Relaxed structures: Pmn21 Cu2CdGeS4(110) on Pna21 ZnGeN2(100)

1 cell of Cu2CdGeS4(110) on 2 of ZnGeN2(100), with [001] along [010]; the film is strained by +3.1% and +2.2% in the plane and −2.5% along its normal. The learned potential PET-MAD placed the film on the substrate, for up to three pairs of terminations. DFT then relaxed up to 6 Å on each side of the interface, with the rest of the substrate held and the rest of the film rigid, and the same atoms of each slab alone.

The interface (10 Cd, 20 Cu, 38 Ge, 56 N, 40 S and 28 Zn atoms), relaxed in r2SCAN+rVV10:
192
Lattice="0 6.4198 0 -10.3639 0 0 0 0 56" pbc="T T F"
N -9.808 5.563 6.981
N -4.626 5.563 6.981
N -9.627 2.501 7.237
N -4.445 2.501 7.237
Zn -7.953 5.635 7.271
Zn -2.772 5.635 7.271
Ge -7.895 2.46 7.474
Ge -2.713 2.46 7.474
N -7.012 3.975 7.825
N -1.83 3.975 7.825
Zn -10.361 0.76 7.876
Zn -5.179 0.76 7.876
Ge -10.319 4.108 7.86
Ge -5.137 4.108 7.86
N -7.189 0.903 8.073
N -2.007 0.903 8.073
N -9.819 4.095 9.716
N -4.637 4.095 9.716
N -9.63 0.711 9.907
N -4.448 0.711 9.907
Ge -7.783 0.788 9.89
Ge -2.601 0.788 9.89
Zn -7.794 4.026 9.858
Zn -2.612 4.026 9.858
N -7.029 5.7 10.619
N -1.847 5.7 10.619
Zn -10.355 2.415 10.697
Zn -5.173 2.415 10.697
Ge -10.341 5.604 10.663
Ge -5.159 5.604 10.663
N -7.209 2.316 10.781
N -2.027 2.316 10.781
N -9.803 5.519 12.446
N -4.621 5.519 12.446
Zn -7.769 5.623 12.524
Zn -2.587 5.623 12.524
Ge -7.773 2.406 12.558
Ge -2.591 2.406 12.558
N -9.633 2.501 12.616
N -4.451 2.501 12.616
N -7.042 3.919 13.337
N -1.86 3.919 13.337
Zn -10.36 0.797 13.429
Zn -5.178 0.797 13.429
Ge -5.182 4.014 13.395
Ge 0 4.014 13.395
N -7.212 0.901 13.507
N -2.03 0.901 13.507
Zn -7.769 4.007 15.243
Zn -2.587 4.007 15.243
N -9.803 4.111 15.166
N -4.621 4.111 15.166
N -9.633 0.709 15.336
N -4.451 0.709 15.336
Ge -7.773 0.804 15.278
Ge -2.591 0.804 15.278
Zn -10.36 2.413 16.149
Zn -5.178 2.413 16.149
Ge -5.182 5.616 16.114
Ge 0 5.616 16.114
N -7.042 5.711 16.056
N -1.86 5.711 16.056
N -7.212 2.309 16.227
N -2.03 2.309 16.227
N -9.803 5.519 17.885
N -4.621 5.519 17.885
Ge -7.773 2.406 17.997
Ge -2.591 2.406 17.997
Zn -7.769 5.623 17.963
Zn -2.587 5.623 17.963
N -9.633 2.501 18.056
N -4.451 2.501 18.056
N -7.042 3.919 18.776
N -1.86 3.919 18.776
Ge -5.182 4.014 18.834
Ge 0 4.014 18.834
Zn -10.36 0.797 18.869
Zn -5.178 0.797 18.869
N -7.212 0.901 18.946
N -2.03 0.901 18.946
N -9.791 4.107 20.607
N -4.625 4.115 20.607
Ge -7.767 0.8 20.714
Ge -2.594 0.798 20.714
Zn -7.756 4.023 20.667
Zn -2.592 4.006 20.689
N -9.628 0.716 20.784
N -4.455 0.699 20.765
Ge -0.012 5.615 21.526
N -7.038 5.716 21.503
N -1.859 5.707 21.487
N -7.202 2.314 21.642
N -2.039 2.304 21.638
Zn -5.152 2.419 21.589
Zn -0.026 2.416 21.559
Ge -5.171 5.614 21.576
N -9.762 5.518 23.314
Ge -2.609 2.388 23.436
Ge -7.724 2.465 23.393
N -4.649 5.536 23.357
Zn -7.725 5.574 23.403
N -9.591 2.518 23.538
N -4.464 2.499 23.466
Zn -2.632 5.618 23.464
Zn -0.092 0.812 24.054
N -1.888 3.916 24.107
N -6.993 3.916 24.234
Ge -0.121 4.02 24.157
Zn -5.103 0.822 24.305
N -2.017 0.88 24.308
N -7.2 0.901 24.373
Ge -5.047 4.022 24.464
S -8.015 1.008 25.889
Cu -1.74 1.061 26.12
Cd -7.751 3.605 26.291
S -10.054 4.693 26.375
Cu -4.435 3.745 26.702
S -4.545 1.331 26.807
Ge -6.464 0.482 27.502
S -6.203 4.725 27.887
S -0.959 1.469 28.068
Ge -0.822 3.707 28.064
S -2.891 4.553 28.239
Cu -3.046 0.454 28.386
S -7.319 1.376 29.374
Cu -7.599 3.657 29.363
Cd -9.657 0.399 29.739
S -9.763 4.279 29.73
Cd -3.753 3.662 30.544
S -3.756 1.061 30.586
Cu -5.981 0.412 31.031
S -6.181 4.52 30.991
Cu -0.138 3.633 31.787
S -0.227 1.335 31.951
Ge -2.291 0.457 32.243
S -2.148 4.617 32.355
S -7.008 1.401 32.841
Ge -6.864 3.666 32.953
S -8.927 4.536 33.244
Cu -9.033 0.435 33.409
S -2.976 1.318 34.203
Cu -3.196 3.63 34.156
Cd -5.372 0.433 34.545
S -5.386 4.274 34.546
S -9.797 1.066 35.494
Cd -9.815 3.645 35.491
S -1.839 4.52 35.831
Cu -1.639 0.412 35.871
Cu -6.16 3.633 36.627
S -6.248 1.335 36.791
Ge -8.312 0.457 37.083
S -8.17 4.617 37.195
S -2.666 1.401 37.681
Ge -2.522 3.666 37.794
S -4.585 4.536 38.084
Cu -4.69 0.435 38.249
S -8.997 1.318 39.043
Cu -9.217 3.63 38.996
Cd -1.03 0.433 39.385
S -1.044 4.274 39.386
S -5.455 1.066 40.334
Cd -5.473 3.645 40.331
Cu -7.661 0.412 40.711
S -7.86 4.52 40.671
Cu -1.818 3.633 41.468
S -1.906 1.335 41.631
Ge -3.97 0.457 41.923
S -3.827 4.617 42.035
S -8.687 1.401 42.521
Ge -8.543 3.666 42.634
S -0.243 4.536 42.925
Cu -0.348 0.435 43.089
Cu -4.875 3.63 43.836
S -4.655 1.318 43.883
Cd -7.036 0.423 44.198
S -7.058 4.276 44.219
S -1.142 1.051 45.155
Cd -1.137 3.633 45.163
S -3.529 4.52 45.505
Cu -3.341 0.423 45.594
Cu -7.748 3.719 46.332
S -7.968 1.394 46.409
Ge -9.99 0.473 46.753
S -9.818 4.629 46.894
Cu -6.332 0.177 47.287
S -4.452 1.408 47.401
Ge -4.305 3.693 47.473
S -6.312 4.487 47.92
Cu -0.9 3.48 48.142
Cd -2.521 0.184 48.416
S -0.35 1.362 48.669
S -2.812 4.222 49.066

The strained slab of Pmn21 Cu2CdGeS4(110) alone (10 Cd, 20 Cu, 10 Ge and 40 S atoms), relaxed in r2SCAN+rVV10:
80
Lattice="0 6.4198 0 -10.3639 0 0 0 0 38.4" pbc="T T F"
S -8.006 1.014 7.572
S -0.105 4.574 7.974
Cd -8.295 3.396 8.222
Cu -9.915 0.274 8.497
S -4.506 1.284 8.717
Ge -6.511 0.491 9.164
S -6.364 4.626 9.234
Cu -4.487 3.392 9.351
S -0.997 1.423 9.745
Ge -0.827 3.688 9.89
S -2.851 4.612 10.226
Cu -3.067 0.521 10.308
Cu -7.475 3.643 11.038
S -7.288 1.319 11.132
Cd -9.678 0.429 11.476
S -9.675 4.269 11.486
S -3.759 1.071 12.423
Cd -3.772 3.637 12.443
Cu -5.955 0.423 12.794
S -6.155 4.532 12.754
Cu -0.112 3.645 13.55
S -0.2 1.347 13.714
Ge -2.264 0.468 14.006
S -2.122 4.629 14.118
S -6.982 1.412 14.604
Ge -6.837 3.677 14.716
S -8.901 4.548 15.007
Cu -9.006 0.446 15.171
Cu -3.169 3.642 15.919
S -2.949 1.33 15.966
Cd -5.346 0.444 16.308
S -5.36 4.286 16.308
S -9.771 1.078 17.257
Cd -9.789 3.656 17.254
Cu -1.613 0.423 17.634
S -1.812 4.532 17.594
Cu -6.134 3.645 18.39
S -6.222 1.347 18.554
Ge -8.286 0.468 18.846
S -8.143 4.629 18.958
S -2.64 1.412 19.444
Ge -2.495 3.677 19.556
S -4.559 4.548 19.847
Cu -4.664 0.446 20.012
S -8.971 1.33 20.806
Cu -9.191 3.642 20.759
Cd -1.004 0.444 21.148
S -1.017 4.286 21.149
S -5.429 1.078 22.097
Cd -5.447 3.656 22.094
S -7.834 4.532 22.434
Cu -7.634 0.423 22.474
Cu -1.791 3.645 23.23
S -1.88 1.347 23.394
Ge -3.944 0.468 23.686
S -3.801 4.629 23.798
S -8.661 1.412 24.284
Ge -8.517 3.677 24.396
S -0.216 4.548 24.687
Cu -0.322 0.446 24.852
S -4.628 1.33 25.646
Cu -4.849 3.642 25.599
Cd -7.009 0.434 25.961
S -7.031 4.287 25.982
S -1.115 1.062 26.918
Cd -1.11 3.644 26.926
S -3.502 4.532 27.268
Cu -3.314 0.434 27.357
Cu -7.722 3.73 28.095
S -7.941 1.406 28.172
Ge -9.964 0.484 28.516
S -9.792 4.641 28.656
Cu -6.306 0.188 29.049
S -4.426 1.419 29.164
Ge -4.278 3.704 29.235
S -6.286 4.499 29.683
Cu -0.874 3.491 29.905
Cd -2.495 0.195 30.179
S -0.323 1.373 30.432
S -2.786 4.233 30.828
